Relaxed point defects in Ti4GeSi7 (I212121)

Each is one defect in a periodic cell, named by the atoms that it adds and removes. Nearby atoms may have rearranged, and its site needn't be the most stable one. Unless it was free, the lattice is the bulk crystal's, which may come from another functional.

P in place of one Ti atom (Ge8PSi56Ti31), relaxed in r2SCAN:
96
Lattice="-8.2803 -8.5534 0 8.2803 0 -9.618 16.5606 -17.1069 -19.236" pbc="T T T"
Si 17.175 -21.407 -26.392
Ge 21.438 -17.096 -26.436
Si 17.909 -19.245 -25.269
Si 13.766 -23.495 -25.208
Si 15.821 -21.385 -24.091
Si 17.286 -17.132 -24.08
Si 13.16 -21.385 -23.999
Si 19.947 -17.139 -24.021
Ti 16.558 -19.26 -22.868
Si 17.931 -15.045 -22.894
Ti 12.41 -23.546 -22.837
Si 13.769 -19.257 -22.825
Si 11.806 -21.407 -21.698
Ge 17.226 -12.922 -21.712
Si 13.115 -17.122 -21.632
Ge 15.853 -17.133 -21.642
Si 9.446 -19.055 -20.541
Si 10.992 -23.467 -20.359
Ti 12.4 -19.257 -20.418
Si 15.216 -19.287 -20.409
Si 13.754 -14.998 -20.438
Ti 16.522 -15.013 -20.427
Si 11.677 -17.052 -19.285
Si 13.155 -12.856 -19.261
P 10.35 -20.588 -19.236
Si 9.024 -17.052 -19.187
Ti 14.503 -17.117 -19.234
Si 15.688 -12.89 -19.199
Ti 8.301 -19.257 -18.053
Si 13.765 -10.733 -18.063
Ti 12.411 -14.965 -18.034
Si 15.234 -14.997 -18.008
Si 9.639 -14.934 -18.025
Si 11.255 -19.055 -17.931
Si 7.586 -17.122 -16.839
Ti 10.333 -17.061 -16.82
Si 8.961 -12.838 -16.822
Ge 11.706 -12.826 -16.828
Ti 14.478 -12.846 -16.836
Ge 13.129 -8.58 -16.83
Si 6.932 -19.257 -15.647
Si 5.496 -14.956 -15.599
Ti 8.277 -14.985 -15.645
Si 11.079 -14.988 -15.597
Si 9.63 -10.715 -15.641
Ti 12.423 -10.707 -15.604
Si 7.535 -12.844 -14.453
Si 9.034 -8.585 -14.45
Ti 6.21 -17.123 -14.427
Si 4.885 -12.844 -14.401
Ti 10.35 -12.843 -14.4
Si 11.695 -8.579 -14.392
Si 6.924 -14.956 -13.255
Si 9.622 -6.434 -13.257
Ti 4.143 -14.985 -13.209
Si 5.476 -10.705 -13.224
Ti 8.282 -10.722 -13.225
Si 11.072 -10.692 -13.203
Ti 2.088 -17.061 -12.034
Ti 6.194 -12.852 -12.018
Si 3.46 -12.838 -12.031
Si 4.812 -8.571 -12.02
Ge 7.543 -8.543 -12.036
Ge 8.995 -4.272 -12.026
Si 2.782 -14.934 -10.829
Si 1.359 -10.662 -10.79
Ti 4.135 -10.71 -10.826
Si 6.909 -10.739 -10.791
Si 5.466 -6.444 -10.846
Ti 8.289 -6.412 -10.82
Si 3.394 -8.549 -9.669
Si 5.013 -4.337 -9.655
Ti 2.07 -12.821 -9.618
Ti 6.198 -8.564 -9.62
Si 0.746 -8.549 -9.567
Si 7.546 -4.303 -9.593
Si 1.429 -6.36 -8.495
Ti 0.006 -10.71 -8.41
Si 2.781 -10.662 -8.446
Ti 4.179 -6.46 -8.427
Si 6.946 -6.444 -8.416
Si 5.511 -2.186 -8.445
Ti -2.053 -12.852 -7.218
Si -0.672 -8.571 -7.216
Ti 2.062 -8.565 -7.216
Ge 3.474 -4.368 -7.142
Si -1.336 -10.705 -6.012
Si 2.77 -6.492 -5.96
Ti 0.01 -6.439 -6.017
Ti 4.139 -2.168 -6.011
Ti -2.07 -8.56 -4.809
Ti 2.071 -4.29 -4.836
Si -1.346 -6.388 -3.646
Si 2.79 -2.161 -3.595
Ti -6.203 -8.565 -2.402
Ti -2.058 -4.293 -2.4

P in place of one Ge atom (Ge7PSi56Ti32), relaxed in r2SCAN:
96
Lattice="-8.2803 -8.5534 0 8.2803 0 -9.618 16.5606 -17.1069 -19.236" pbc="T T T"
Si 17.251 -21.386 -26.451
Ge 21.417 -17.107 -26.449
Si 17.907 -19.253 -25.256
Si 13.775 -23.483 -25.218
Si 15.819 -21.375 -24.069
Si 17.296 -17.117 -24.076
Si 13.151 -21.352 -24.024
Si 19.964 -17.117 -24.016
Ti 16.563 -19.245 -22.86
Si 17.913 -14.998 -22.874
Ti 12.422 -23.516 -22.841
Si 13.772 -19.231 -22.839
Si 11.729 -21.384 -21.64
Ti 14.478 -21.384 -21.64
Si 13.11 -17.107 -21.638
Ge 15.849 -17.108 -21.644
Ge 17.269 -12.83 -21.64
Si 11.07 -23.513 -20.447
Ti 12.422 -19.251 -20.44
Si 15.203 -19.279 -20.413
Si 9.633 -19.215 -20.407
Si 13.769 -14.976 -20.444
Ti 16.559 -14.971 -20.422
Si 11.684 -17.096 -19.265
Si 13.157 -12.845 -19.266
Ti 10.345 -21.382 -19.234
Si 9.016 -17.097 -19.205
Ti 14.493 -17.114 -19.237
Si 15.821 -12.841 -19.205
Si 11.065 -19.216 -18.064
Si 13.758 -10.712 -18.055
Ti 8.275 -19.245 -18.028
Si 9.627 -14.961 -18.025
Ti 12.421 -14.965 -18.046
Si 15.215 -14.974 -18.024
Ti 6.213 -21.378 -16.833
Si 7.575 -17.107 -16.831
Ti 10.347 -17.107 -16.831
Si 8.971 -12.828 -16.83
Ge 11.705 -12.817 -16.824
P 13.176 -8.553 -16.831
Si 6.966 -19.249 -15.629
Ti 8.275 -14.969 -15.635
Si 11.065 -14.998 -15.599
Si 5.477 -14.949 -15.608
Si 9.632 -10.691 -15.642
Ti 12.438 -10.624 -15.644
Ti 6.184 -17.107 -14.468
Si 7.54 -12.819 -14.458
Si 9.017 -8.563 -14.459
Si 4.877 -12.815 -14.397
Ti 10.345 -12.831 -14.429
Si 11.663 -8.556 -14.367
Si 6.926 -14.945 -13.257
Si 9.634 -6.446 -13.251
Ti 4.144 -14.966 -13.224
Si 5.489 -10.684 -13.218
Ti 8.279 -10.69 -13.241
Si 11.07 -10.7 -13.216
Ti 2.073 -17.108 -12.02
Si 3.449 -12.83 -12.022
Ti 6.204 -12.83 -12.022
Si 4.83 -8.554 -12.025
Ge 7.569 -8.552 -12.019
Ge 8.989 -4.277 -12.022
Si 2.794 -14.963 -10.827
Si 1.354 -10.661 -10.794
Ti 4.144 -10.694 -10.821
Si 6.926 -10.715 -10.788
Si 5.492 -6.429 -10.824
Ti 8.283 -6.415 -10.803
Si 3.382 -8.551 -9.678
Ti 2.069 -12.828 -9.619
Ti 6.184 -8.553 -9.577
Si 0.736 -8.544 -9.586
Si 4.871 -4.308 -9.639
Si 7.539 -4.286 -9.594
Si 2.777 -10.671 -8.46
Ti -0.003 -10.695 -8.416
Ti 4.158 -6.483 -8.401
Si 1.352 -6.416 -8.403
Si 6.966 -6.411 -8.416
Si 5.495 -2.177 -8.445
Ti -2.067 -12.836 -7.212
Si -0.677 -8.553 -7.213
Ti 2.132 -8.553 -7.213
Ge 3.425 -4.29 -7.221
Si -1.345 -10.686 -6.021
Ti -0.003 -6.412 -6.011
Si 2.777 -6.436 -5.967
Ti 4.141 -2.141 -5.999
Ti -2.068 -8.546 -4.808
Ti 2.069 -4.279 -4.808
Si -1.358 -6.382 -3.632
Si 2.794 -2.144 -3.6
Ti 2.073 0.001 -2.407

P in place of one Si atom (Ge8PSi55Ti32), relaxed in r2SCAN:
96
Lattice="-8.2803 -8.5534 0 8.2803 0 -9.618 16.5606 -17.1069 -19.236" pbc="T T T"
Si 17.246 -21.39 -26.445
Ge 21.413 -17.112 -26.448
Si 13.773 -23.493 -25.22
Si 17.913 -19.268 -25.246
Si 15.793 -21.362 -24.079
Si 17.299 -17.123 -24.076
Si 13.156 -21.373 -24.013
Si 19.965 -17.124 -24.016
Ti 16.56 -19.246 -22.86
Si 17.911 -15.001 -22.873
Ti 12.412 -23.522 -22.84
Si 13.767 -19.236 -22.836
Si 11.731 -21.38 -21.639
Ti 14.488 -21.383 -21.641
Si 13.109 -17.1 -21.646
Ge 15.849 -17.108 -21.642
Ge 17.272 -12.826 -21.641
Si 11.073 -23.512 -20.445
Si 15.207 -19.278 -20.408
Si 9.64 -19.197 -20.418
Ti 12.425 -19.241 -20.443
Si 13.772 -14.974 -20.448
Ti 16.56 -14.966 -20.422
Si 11.688 -17.101 -19.259
Si 13.159 -12.841 -19.264
Ti 10.347 -21.373 -19.237
Si 9.013 -17.087 -19.21
Ti 14.492 -17.11 -19.236
Si 15.828 -12.841 -19.204
Si 11.064 -19.213 -18.064
Si 13.779 -10.726 -18.064
Ti 8.288 -19.245 -18.032
Si 9.629 -14.961 -18.024
Ti 12.425 -14.971 -18.046
Si 15.211 -14.974 -18.028
Ti 6.213 -21.384 -16.831
Si 7.595 -17.109 -16.834
Ti 10.344 -17.113 -16.831
Si 8.968 -12.832 -16.832
Ge 11.707 -12.834 -16.832
Ge 13.136 -8.558 -16.835
Si 6.936 -19.236 -15.642
Ti 8.279 -14.97 -15.632
Si 11.066 -15.005 -15.6
Si 5.499 -14.939 -15.598
Si 9.633 -10.711 -15.644
Ti 12.422 -10.697 -15.615
Si 7.543 -12.817 -14.455
Si 9.022 -8.582 -14.477
Ti 6.215 -17.105 -14.429
Si 4.874 -12.825 -14.391
Ti 10.351 -12.835 -14.425
Si 11.693 -8.579 -14.415
Si 6.917 -14.936 -13.254
P 9.605 -6.453 -13.258
Ti 4.09 -14.969 -13.223
Si 5.487 -10.686 -13.22
Ti 8.282 -10.688 -13.241
Si 11.077 -10.69 -13.214
Si 3.457 -12.821 -12.008
Ti 6.209 -12.827 -12.021
Si 4.831 -8.552 -12.024
Ge 7.54 -8.564 -12.015
Ti 10.344 -8.501 -12.043
Ge 8.989 -4.244 -11.991
Si 2.832 -14.956 -10.775
Ti 4.142 -10.689 -10.822
Si 6.928 -10.726 -10.787
Si 1.364 -10.644 -10.78
Si 5.485 -6.42 -10.825
Ti 8.3 -6.415 -10.835
Ti 2.066 -12.821 -9.617
Ti 6.208 -8.558 -9.619
Si 0.733 -8.537 -9.586
Si 3.402 -8.538 -9.648
Si 4.877 -4.285 -9.649
Si 7.537 -4.297 -9.584
Ti 0.001 -10.691 -8.413
Si 2.789 -10.66 -8.444
Si 1.349 -6.407 -8.412
Ti 4.144 -6.414 -8.433
Si 6.931 -6.425 -8.407
Si 5.498 -2.171 -8.445
Ti -2.065 -12.831 -7.213
Ti 2.062 -8.558 -7.214
Si -0.695 -8.544 -7.216
Ge 3.431 -4.269 -7.221
Si -1.345 -10.683 -6.018
Si 2.829 -6.454 -6.037
Ti 0.019 -6.414 -5.984
Ti 4.145 -2.143 -5.994
Ti -2.065 -8.548 -4.808
Ti 2.057 -4.338 -4.788
Si -1.379 -6.382 -3.634
Si 2.795 -2.157 -3.605
Ti -6.204 -8.553 -2.408
